Relaxed surfaces of KCr15S24 (P2/m)

Miller indices refer to the conventional cell with roughly a = 6.0 Å, b = 10.3 Å, c = 13.4 Å, beta = 90.0°. A slab's termination, or an adsorbate's site, needn't be the most stable one. Unless it was free, the lattice is the bulk crystal's, which may come from another functional.

A (001) slab (30 Cr, 2 K and 48 S atoms, net moment 62 μB), relaxed in r2SCAN:
80
Lattice="10.3478 0 0 0 11.9261 0 0 0 28.842" pbc="T T F"
K 5.174 8.701 8
S 1.746 0.593 10.217
S 8.602 0.593 10.217
S 1.742 6.557 10.212
S 8.605 6.557 10.212
S 5.174 0.587 10.251
S 5.174 6.547 10.268
S 0 3.5 10.407
S 3.451 3.509 10.416
S 6.896 3.509 10.416
S 0 9.465 10.411
S 3.447 9.479 10.423
S 6.901 9.479 10.423
Cr 0 5.609 11.393
Cr 0 11.584 11.403
Cr 3.428 5.593 11.486
Cr 6.92 5.593 11.486
Cr 3.446 11.58 11.497
Cr 6.902 11.58 11.497
Cr 1.723 2.47 11.65
Cr 8.625 2.47 11.65
Cr 5.174 2.485 11.662
Cr 1.714 8.431 11.664
Cr 8.633 8.431 11.664
Cr 5.174 8.451 11.712
S 0 1.478 12.994
S 3.44 1.502 13.024
S 6.908 1.502 13.024
S 1.713 4.555 13.001
S 5.174 4.567 13.04
S 8.634 4.555 13.001
S 0 7.436 12.991
S 3.436 7.456 13.022
S 6.912 7.456 13.022
S 1.713 10.519 13.004
S 5.174 10.531 13.049
S 8.635 10.519 13.004
Cr 0 5.511 14.421
Cr 3.425 5.511 14.421
Cr 6.923 5.511 14.421
Cr 0 11.474 14.421
Cr 3.417 11.474 14.421
Cr 6.931 11.474 14.421
S 1.713 0.502 15.838
S 5.174 0.491 15.793
S 8.635 0.502 15.838
S 3.436 3.566 15.82
S 6.912 3.566 15.82
S 1.713 6.467 15.841
S 5.174 6.455 15.802
S 8.634 6.467 15.841
S 0 9.544 15.848
S 3.44 9.52 15.818
S 6.908 9.52 15.818
S 0 3.586 15.851
Cr 5.174 2.571 17.13
Cr 1.714 2.59 17.178
Cr 8.633 2.59 17.178
Cr 5.174 8.537 17.18
Cr 1.723 8.552 17.192
Cr 8.625 8.552 17.192
Cr 3.446 11.368 17.345
Cr 6.902 11.368 17.345
Cr 0 5.412 17.449
Cr 3.428 5.429 17.356
Cr 6.92 5.429 17.356
Cr 0 11.364 17.439
S 3.447 1.543 18.419
S 6.901 1.543 18.419
S 0 1.557 18.431
S 0 7.522 18.435
S 3.451 7.512 18.426
S 6.896 7.512 18.426
S 1.742 4.464 18.63
S 5.174 4.474 18.574
S 8.605 4.464 18.63
S 1.746 10.428 18.625
S 5.174 10.434 18.591
S 8.602 10.428 18.625
K 5.174 2.321 20.842

A (13-1) slab (60 Cr, 4 K and 96 S atoms, net moment 124 μB), relaxed in r2SCAN with the first 67 atoms held:
160
Lattice="14.7502 0 0 -6.9696 19.1458 0 0 0 28.1536" pbc="T T F"
Cr 6.349 4.793 11.946
S 0.49 1.69 11.991
Cr 5.28 1.668 11.971
S 1.726 4.832 11.962
Cr 7.971 8.014 11.97
S 3.062 8.099 12.024
S 4.32 11.201 11.981
Cr 8.942 11.171 11.953
Cr -4.283 14.412 12.002
S 5.677 14.44 12.013
Cr -3.24 17.59 11.971
S 6.945 17.562 11.953
Cr 2.594 2.67 12.601
Cr 5.187 9.035 12.626
Cr 7.781 15.401 12.651
S 4.697 3.631 13.238
Cr -0.093 3.659 13.25
S 7.312 9.972 13.227
S 3.429 0.509 13.298
Cr 13.614 0.481 13.28
Cr 1.432 6.9 13.299
S 6.054 6.87 13.271
Cr 2.403 10.057 13.282
S 8.648 13.239 13.29
Cr 4.025 13.278 13.306
S -4.866 16.381 13.26
Cr 5.095 16.403 13.281
S 6.794 0.993 13.609
S 7.921 4.195 13.617
S 9.439 7.35 13.615
S 10.503 10.573 13.614
S -2.718 13.752 13.584
S -1.643 16.96 13.615
K 9.969 1.721 14.077
S 13.143 2.45 14.545
S -0.14 5.629 14.538
S 2.464 12.015 14.54
S 3.529 15.238 14.539
S 5.047 18.394 14.537
S 0.936 8.837 14.569
Cr 8.942 9.311 14.848
S 1.758 2.934 14.856
Cr 6.323 2.962 14.873
S 3.084 6.208 14.893
Cr 7.873 6.186 14.873
S 4.32 9.349 14.864
Cr -4.186 12.532 14.872
S 5.655 12.617 14.926
Cr -3.214 15.689 14.855
S 6.913 15.719 14.883
Cr -1.69 18.93 14.904
S -6.479 18.958 14.915
Cr 5.187 7.187 15.503
Cr 7.781 13.553 15.528
Cr 2.594 0.773 15.553
S 7.29 8.149 16.14
S -4.844 14.489 16.129
Cr -0.093 1.775 16.183
S 4.697 1.753 16.162
Cr 1.458 4.999 16.182
S 6.023 5.027 16.2
Cr 2.501 8.177 16.152
Cr 4.025 11.418 16.201
S 8.648 11.387 16.173
Cr 4.997 14.575 16.184
S -3.509 17.757 16.192
Cr 6.619 17.795 16.208
S 5.092 1.747 7.803
S 6.758 4.756 7.822
S 7.705 8.11 7.824
S 9.249 11.189 7.8
S -4.566 14.55 7.784
S -2.729 17.487 7.843
K -2.517 12.014 8.118
S 13.874 0.201 9.034
S 3.121 9.94 9.039
S 4.313 12.917 9.033
S 5.735 16.336 9.015
Cr 3.915 0.265 9.074
Cr 5.559 3.451 9.127
S 0.483 3.621 9.065
S 1.658 6.578 9.076
Cr 6.538 6.634 9.102
Cr 8.984 13.081 9.113
Cr -4.005 16.243 9.114
Cr 8.086 9.832 9.153
Cr 2.553 4.518 9.818
Cr 5.128 10.885 9.848
Cr 7.732 17.301 9.791
S 4.748 5.398 10.192
S 7.293 11.788 10.246
S -4.821 18.164 10.182
Cr 4.261 14.968 10.323
Cr 13.779 2.244 10.351
S 3.461 2.331 10.382
Cr 1.628 8.601 10.366
S 6.074 8.713 10.395
Cr 2.719 11.811 10.407
S 8.624 15.131 10.425
Cr 5.331 18.223 10.386
Cr 0.031 5.491 10.468
S 8.016 6.015 10.736
S 9.533 9.208 10.747
S -4.206 12.445 10.709
S -1.579 18.806 10.741
S 6.923 2.8 10.776
S -2.66 15.576 10.776
S 13.156 4.225 11.543
S 1.006 10.647 11.477
S 2.483 13.872 11.512
S 3.656 17.004 11.473
S 12.039 1.097 11.557
S -0.122 7.529 11.59
K 0.565 16.388 11.582
S 7.9 2.346 16.592
S 10.48 8.726 16.636
S -2.79 11.941 16.65
S -1.664 15.058 16.554
S -0.186 18.363 16.606
S 9.322 5.591 16.675
K 12.463 6.272 16.677
S 13.02 0.639 17.382
S -0.201 3.781 17.417
S 0.903 6.996 17.382
S 2.39 10.161 17.417
S 3.425 13.384 17.395
S 4.951 16.574 17.417
S 4.349 7.467 17.732
Cr 10.262 10.79 17.745
S 6.887 13.874 17.749
Cr -1.806 17.091 17.68
S 1.728 1.103 17.771
Cr 6.16 1.199 17.802
Cr 7.645 4.37 17.763
Cr 8.709 7.626 17.83
Cr -3.409 13.974 17.785
S 3.058 4.397 17.941
S 5.669 10.789 17.893
S 8.225 17.179 17.953
Cr 7.834 11.7 18.301
Cr -4.331 18.062 18.334
Cr 5.235 5.286 18.361
Cr 2.28 6.341 19.033
Cr 3.903 9.546 19.015
Cr 4.875 12.748 18.973
Cr 6.432 15.951 19.046
Cr 7.426 19.133 19.022
Cr 1.284 3.18 19.074
S 6.073 3.242 19.116
S 7.235 6.253 19.132
S 8.656 9.678 19.112
S 9.831 12.659 19.104
S -3.43 16.007 19.071
S -2.263 18.962 19.083
S 0.109 1.696 20.342
S 1.027 5.08 20.322
S 2.784 8.055 20.324
S 3.753 11.406 20.315
S 5.261 14.463 20.308
S 6.233 17.822 20.331

A (120) slab (45 Cr, 3 K and 72 S atoms, net moment 93 μB), relaxed in r2SCAN with the first 46 atoms held:
120
Lattice="13.2897 0 0 0.4059 15.7843 0 0 0 28.4476" pbc="T T F"
Cr 3.059 0.98 12.178
S 4.598 6.292 12.217
S 12.349 6.349 12.266
S 1.997 11.624 12.263
S 9.653 11.671 12.343
Cr 10.839 1.209 12.377
S 4.538 9.63 12.832
Cr 0.406 4.459 12.948
Cr 3.341 4.468 12.942
Cr 10.76 4.464 12.938
S 2.103 14.918 12.854
S 12.44 9.81 12.97
S 9.977 15.116 13.026
Cr 3.222 7.765 13.495
S 4.855 13.045 13.536
S 1.795 2.587 13.583
S 9.45 2.672 13.618
K 7.152 7.859 13.577
S 12.51 13.131 13.571
Cr 11.083 7.953 13.659
S 4.327 0.601 14.128
S 1.864 5.908 14.184
Cr 10.963 11.249 14.212
Cr 0.609 11.259 14.206
Cr 3.544 11.254 14.216
S 12.201 0.8 14.3
S 9.766 6.088 14.322
S 4.652 4.046 14.811
Cr 3.465 14.508 14.777
S 12.307 4.093 14.891
S 1.955 9.369 14.888
S 9.706 9.426 14.937
Cr 11.245 14.738 14.976
S 4.538 7.37 15.435
Cr 0.406 2.217 15.53
Cr 3.443 2.228 15.54
Cr 10.658 2.206 15.521
S 2.067 12.687 15.467
S 12.44 7.531 15.594
S 9.969 12.848 15.626
Cr 3.262 5.48 16.085
S 4.801 10.792 16.124
S 1.795 0.34 16.17
S 12.552 10.849 16.173
S 9.45 0.387 16.25
Cr 11.042 5.71 16.284
S 12.435 14.319 7.776
S 4.118 1.763 8.217
S 12.128 1.677 8.347
S 4.034 5.207 8.817
S 10.178 10.784 8.821
Cr 11.091 12.733 8.753
S 12.281 5.331 9.023
Cr 3.148 0.025 9.214
Cr 0.543 15.709 9.184
Cr 11.163 15.72 9.186
Cr 3.104 3.303 9.641
S 4.513 8.525 9.562
S 12.302 8.483 9.636
S 2.043 13.903 9.579
K 6.875 3.274 9.753
Cr 11.134 3.382 9.77
S 9.659 14.035 9.825
S 1.658 1.421 10.222
S 4.434 11.831 10.18
S 9.604 1.61 10.321
Cr 3.464 6.738 10.345
Cr 0.323 6.735 10.378
Cr 10.961 6.725 10.41
S 12.481 12.081 10.396
S 9.61 4.869 10.887
Cr 3.416 9.985 10.892
S 1.758 4.853 10.986
Cr 11.078 10.184 10.97
S 4.866 15.286 10.956
S 12.547 15.41 11.044
S 1.901 8.177 11.435
S 4.366 2.877 11.535
Cr 3.641 13.419 11.599
Cr 0.669 13.521 11.585
S 12.271 3.006 11.711
S 9.765 8.325 11.66
Cr 10.932 13.462 11.751
S 1.847 3.68 16.742
Cr 3.504 8.996 16.716
S 4.736 14.141 16.814
S 9.698 3.833 16.945
Cr 0.549 8.93 16.878
Cr 10.965 9.04 16.886
S 12.613 14.331 17.016
S 2.017 7.073 17.426
S 4.539 1.81 17.548
S 12.306 1.853 17.456
S 9.648 7.204 17.495
Cr 3.368 12.32 17.508
Cr 11.138 12.462 17.531
K 7.332 12.411 17.608
Cr 0.496 0.007 18.03
Cr 3.153 0.001 18.034
S 4.547 5.063 18.055
S 2.011 10.383 18.098
Cr 11.036 15.734 18.083
S 12.443 5.265 18.221
S 10.018 10.645 18.241
Cr 3.026 3.31 18.645
S 4.908 8.474 18.57
Cr 10.971 3.402 18.815
S 2.19 14.038 18.822
S 12.49 8.547 18.903
S 10.035 13.925 18.901
Cr 10.958 6.68 19.23
Cr 0.695 6.726 19.277
Cr 3.485 6.735 19.253
S 1.828 1.393 19.404
S 10.165 1.453 19.638
S 4.327 11.711 19.643
Cr 3.469 9.718 19.686
S 2.088 5.002 20.093
S 10.11 4.946 20.291
S 2.189 8.127 20.684

A (10-2) slab (45 Cr, 3 K and 72 S atoms, net moment 93 μB), relaxed in r2SCAN with the first 50 atoms held:
120
Lattice="10.3478 0 0 0 18.1559 0 0 0 28.567" pbc="T T F"
Cr 0 15.855 11.944
Cr 3.431 15.94 11.886
Cr 6.917 15.94 11.886
S 5.174 14.399 12.031
K 5.174 11.111 12.142
S 1.743 14.356 12.062
S 8.605 14.356 12.062
S 1.743 7.866 12.222
S 8.605 7.866 12.222
Cr 0 6.366 12.34
S 5.174 7.822 12.254
Cr 3.431 6.282 12.399
Cr 6.917 6.282 12.399
S 5.174 4.437 12.7
S 1.713 4.458 12.659
S 8.635 4.458 12.659
S 3.436 1.715 13.844
S 6.912 1.715 13.844
S 0 1.706 13.889
Cr 5.174 0.067 14.018
Cr 1.721 0.055 14.065
Cr 8.627 0.055 14.065
S 0 16.602 14.149
S 3.45 16.591 14.148
S 6.898 16.591 14.148
Cr 0 4.066 14.323
Cr 3.42 4.066 14.323
Cr 6.928 4.066 14.323
S 0 9.685 14.497
S 3.45 9.696 14.499
S 6.898 9.696 14.499
Cr 1.721 8.077 14.582
Cr 5.174 8.064 14.629
Cr 8.627 8.077 14.582
S 0 6.425 14.758
S 3.436 6.416 14.803
S 6.912 6.416 14.803
S 5.174 3.694 15.947
S 1.713 3.673 15.988
S 8.635 3.673 15.988
Cr 3.431 1.85 16.248
Cr 6.917 1.85 16.248
Cr 0 1.765 16.307
S 1.743 0.265 16.425
S 5.174 0.309 16.393
S 8.605 0.265 16.425
K 5.174 15.176 16.505
S 1.743 11.931 16.585
S 5.174 11.888 16.616
S 8.605 11.931 16.585
S 1.751 3.692 7.85
S 8.597 3.692 7.85
S 5.174 3.653 7.857
K 5.174 6.832 7.859
Cr 0 2.185 8.088
S 1.72 0.362 8.227
S 8.628 0.362 8.227
Cr 3.433 2.118 8.167
Cr 6.915 2.118 8.167
S 5.174 0.34 8.274
S 0 12.77 9.405
S 3.433 15.782 9.425
S 6.915 15.782 9.425
S 3.46 12.667 9.512
S 6.888 12.667 9.512
S 0 15.776 9.492
Cr 1.745 14.126 9.816
Cr 5.174 14.141 9.777
Cr 8.602 14.126 9.816
Cr 0 18.122 9.949
Cr 3.418 18.126 9.929
Cr 6.93 18.126 9.929
S 3.452 5.64 10.127
S 6.896 5.64 10.127
S 0 5.654 10.098
Cr 1.711 4.036 10.257
Cr 5.174 4.002 10.299
Cr 8.637 4.036 10.257
S 3.436 2.346 10.435
S 6.912 2.346 10.435
S 0 2.364 10.374
S 1.717 17.746 11.608
S 8.63 17.746 11.608
S 5.174 17.76 11.567
Cr 0 10.37 16.732
Cr 3.435 10.31 16.787
Cr 6.912 10.31 16.787
S 1.716 8.522 17.045
S 8.632 8.522 17.045
S 5.174 8.509 17.083
S 3.44 5.768 18.206
S 6.907 5.768 18.206
S 0 5.754 18.266
Cr 1.728 4.067 18.395
Cr 5.174 4.077 18.372
Cr 8.62 4.067 18.395
S 0 2.468 18.532
S 3.457 2.472 18.51
S 6.891 2.472 18.51
Cr 0 8.133 18.723
Cr 3.415 8.133 18.73
Cr 6.933 8.133 18.73
Cr 1.736 12.138 18.82
Cr 8.611 12.138 18.82
Cr 5.174 12.121 18.866
S 0 10.488 19.179
S 3.431 10.48 19.234
S 6.917 10.48 19.234
S 0 13.497 19.23
S 3.455 13.566 19.16
S 6.893 13.566 19.16
S 1.721 7.746 20.425
S 8.627 7.746 20.425
S 5.174 7.775 20.376
Cr 0 5.911 20.548
Cr 3.45 5.973 20.467
Cr 6.897 5.973 20.467
S 1.754 4.416 20.78
S 5.174 4.445 20.762
S 8.594 4.416 20.78

A (011) slab (30 Cr, 2 K and 48 S atoms, net moment 62 μB), relaxed in r2SCAN with the first 52 atoms held:
80
Lattice="5.9631 0 0 -0.4523 16.8371 0 0 0 34.0826" pbc="T T F"
Cr 0.103 8.297 12.056
S 4.037 13.847 12.081
S 5.013 10.545 12.482
Cr 3.04 15.952 12.622
S 3.967 7.443 12.696
K 3.208 4.301 12.96
Cr 0 12.719 12.96
S 2.448 1.158 13.223
Cr 2.923 9.486 13.298
S 0.95 14.894 13.437
S 1.926 11.591 13.839
Cr 0.349 0.305 13.864
S 1.054 8.325 14.174
S 5.368 2.343 14.485
Cr 0.118 10.325 14.825
S 4.01 15.929 14.815
S 5.013 12.65 15.185
Cr 3.466 1.205 15.371
S 3.958 9.57 15.413
Cr 0 14.821 15.657
S 2.448 3.276 15.943
Cr 2.923 11.601 16.012
S 1.386 0.15 16.194
S 1.953 13.732 16.526
Cr 0.349 2.447 16.613
S 1.054 10.467 16.924
S 5.362 4.494 17.159
Cr 0.103 12.514 17.469
S 4.462 1.228 17.556
S 5.029 14.811 17.889
Cr 3.492 3.36 18.07
S 3.967 11.684 18.14
Cr 0.452 0.14 18.425
S 2.457 5.391 18.669
Cr 2.949 13.755 18.711
S 1.402 2.31 18.897
Cr 0.335 4.636 19.258
S 1.953 15.868 19.268
S 1.047 12.618 19.598
S 5.362 6.636 19.909
S 4.489 3.369 20.244
Cr 0.103 14.656 20.219
S 5.466 0.067 20.645
Cr 3.492 5.475 20.785
S 3.967 13.803 20.859
Cr 0.452 2.242 21.123
K 3.208 10.66 21.123
S 2.448 7.517 21.386
Cr 2.923 15.845 21.461
S 1.402 4.416 21.6
S 2.378 1.114 22.001
Cr 0.349 6.664 22.026
S 1.809 13.456 7.768
Cr -0.026 13.221 8.808
S 4.325 11.685 8.99
S 4.877 15.105 9.067
S 5.015 8.516 9.772
Cr 3.059 13.739 9.844
Cr -0.117 10.583 10.355
S 2.044 15.834 10.463
Cr 3.031 7.655 10.678
S 1.019 12.718 10.748
S 1.208 6.44 11.104
S 1.963 9.605 11.061
Cr -0.072 15.165 11.213
S 5.35 0.302 11.769
S 1.065 14.658 22.313
Cr 0.072 16.633 22.869
S 4.452 5.355 23.022
S 5.207 8.521 22.979
S 5.396 2.242 23.335
Cr 3.385 7.306 23.405
S 3.919 15.964 23.62
Cr 0.569 4.378 23.727
Cr 3.356 1.221 24.238
S 1.4 6.444 24.311
S 1.086 16.692 25.015
S 2.091 3.276 25.093
Cr 0.478 1.739 25.275
S 4.606 1.504 26.314

A (100) slab (30 Cr, 2 K and 48 S atoms, net moment 62 μB), relaxed in r2SCAN with the first 31 atoms held:
80
Lattice="10.3478 0 0 0 13.2897 0 0 0 29.1767" pbc="T T F"
S 1.743 4.449 12.518
S 5.174 4.395 12.513
S 8.605 4.449 12.518
S 1.713 12.104 12.606
S 5.174 12.146 12.589
S 8.635 12.104 12.606
S 0 1.697 13.485
S 3.436 1.661 13.513
S 6.912 1.661 13.513
S 0 9.571 13.748
S 3.45 9.563 13.74
S 6.898 9.563 13.74
Cr 1.721 3.059 14.436
Cr 8.627 3.059 14.436
Cr 5.174 3.019 14.464
K 5.174 6.949 14.588
Cr 1.721 10.839 14.74
Cr 8.627 10.839 14.74
Cr 5.174 10.88 14.713
S 0 4.327 15.429
S 3.45 4.335 15.437
S 6.898 4.335 15.437
S 0 12.201 15.692
S 3.436 12.237 15.663
S 6.912 12.237 15.663
S 1.713 1.795 16.571
S 5.174 1.752 16.588
S 8.635 1.795 16.571
S 1.743 9.45 16.658
S 8.605 9.45 16.658
S 5.174 9.503 16.663
S 3.446 9.65 7.68
S 6.902 9.65 7.68
S 0 9.751 7.707
K 5.174 7.164 8.377
Cr 5.174 10.632 8.841
Cr 1.737 10.53 8.896
Cr 8.611 10.53 8.896
S 0 12.029 9.705
S 3.417 12.075 9.671
S 6.931 12.075 9.671
S 5.174 1.616 10.595
S 1.721 1.666 10.572
S 8.627 1.666 10.572
S 1.737 9.224 10.749
S 8.611 9.224 10.749
S 5.174 9.303 10.723
Cr 0 0.208 11.587
Cr 3.411 0.224 11.575
Cr 6.936 0.224 11.575
Cr 0 10.505 11.624
Cr 3.431 10.584 11.62
Cr 6.917 10.584 11.62
Cr 3.429 3.036 11.693
Cr 6.919 3.036 11.693
Cr 0 3.133 11.677
Cr 0 10.759 17.501
Cr 3.432 10.853 17.49
Cr 6.915 10.853 17.49
Cr 0 0.385 17.582
Cr 3.418 0.378 17.597
Cr 6.93 0.378 17.597
Cr 3.448 3.323 17.557
Cr 6.899 3.323 17.557
Cr 0 3.379 17.553
S 5.174 4.643 18.425
S 1.741 4.676 18.412
S 8.607 4.676 18.412
S 1.721 12.24 18.603
S 8.627 12.24 18.603
S 5.174 12.293 18.58
S 3.432 1.835 19.493
S 6.916 1.835 19.493
S 0 1.858 19.486
Cr 5.174 3.334 20.276
Cr 1.714 3.374 20.255
Cr 8.634 3.374 20.255
S 0 4.211 21.434
S 3.441 4.147 21.455
S 6.906 4.147 21.455
